Relaxed point defects in RbCdAs (P63/mmc)

Each is one defect in a periodic cell, named by the atoms that it adds and removes. Nearby atoms may have rearranged, and its site needn't be the most stable one. Unless it was free, the lattice is the bulk crystal's, which may come from another functional.

One Cd vacancy (As24Cd23Rb24, net moment 0.6 μB), relaxed in r2SCAN:
71
Lattice="0 0 10.7696 13.6757 7.8957 0 -13.6757 7.8957 0" pbc="T T T"
Cd -2.274 1.317 2.692
Cd 2.274 1.317 2.692
As 0 2.63 2.692
Cd -4.512 5.235 2.692
Cd 4.512 5.235 2.692
Cd -9.101 5.266 2.692
Cd 0 5.256 2.692
Cd 9.101 5.266 2.692
As -11.385 6.587 2.692
As -6.809 6.562 2.692
As -2.265 6.583 2.692
As 2.265 6.583 2.692
As 6.809 6.562 2.692
As 11.385 6.587 2.692
Cd -6.833 9.195 2.692
Cd -2.269 9.221 2.692
Cd 2.269 9.221 2.692
Cd 6.833 9.195 2.692
As -9.12 10.511 2.692
As -4.558 10.526 2.692
As 4.558 10.526 2.692
As 9.12 10.511 2.692
As 0 10.559 2.692
Cd 0 13.212 2.692
Rb -6.804 3.932 5.39
Rb 6.804 3.932 5.39
Rb -9.108 7.889 5.392
Rb -4.529 7.872 5.389
Rb 0 7.907 5.392
Rb 4.529 7.872 5.389
Rb 9.108 7.889 5.392
Rb -2.274 11.88 5.39
Rb 2.274 11.88 5.39
Rb 0 0.164 5.54
Rb -2.138 3.867 5.537
Rb 2.138 3.867 5.537
As -4.536 5.249 8.077
As 4.536 5.249 8.077
As 0 5.277 8.077
Cd -11.361 6.61 8.077
Cd -6.815 6.564 8.077
Cd -2.235 6.593 8.077
Cd 2.235 6.593 8.077
Cd 6.815 6.564 8.077
Cd 11.361 6.61 8.077
As -11.388 9.206 8.077
As -6.815 9.196 8.077
As -2.276 9.237 8.077
As 2.276 9.237 8.077
As 6.815 9.196 8.077
As 11.388 9.206 8.077
Cd -9.126 10.479 8.077
Cd -4.558 10.524 8.077
Cd 4.558 10.524 8.077
Cd 9.126 10.479 8.077
Cd 0 10.554 8.077
As -4.581 13.145 8.077
As 4.581 13.145 8.077
As 0 13.185 8.077
Rb 0 0.164 10.615
Rb -2.138 3.867 10.617
Rb 2.138 3.867 10.617
Rb -6.804 3.932 10.765
Rb 6.804 3.932 10.765
Rb -9.108 7.889 10.763
Rb -4.529 7.872 10.765
Rb 0 7.907 10.763
Rb 4.529 7.872 10.765
Rb 9.108 7.889 10.763
Rb -2.274 11.88 10.765
Rb 2.274 11.88 10.765
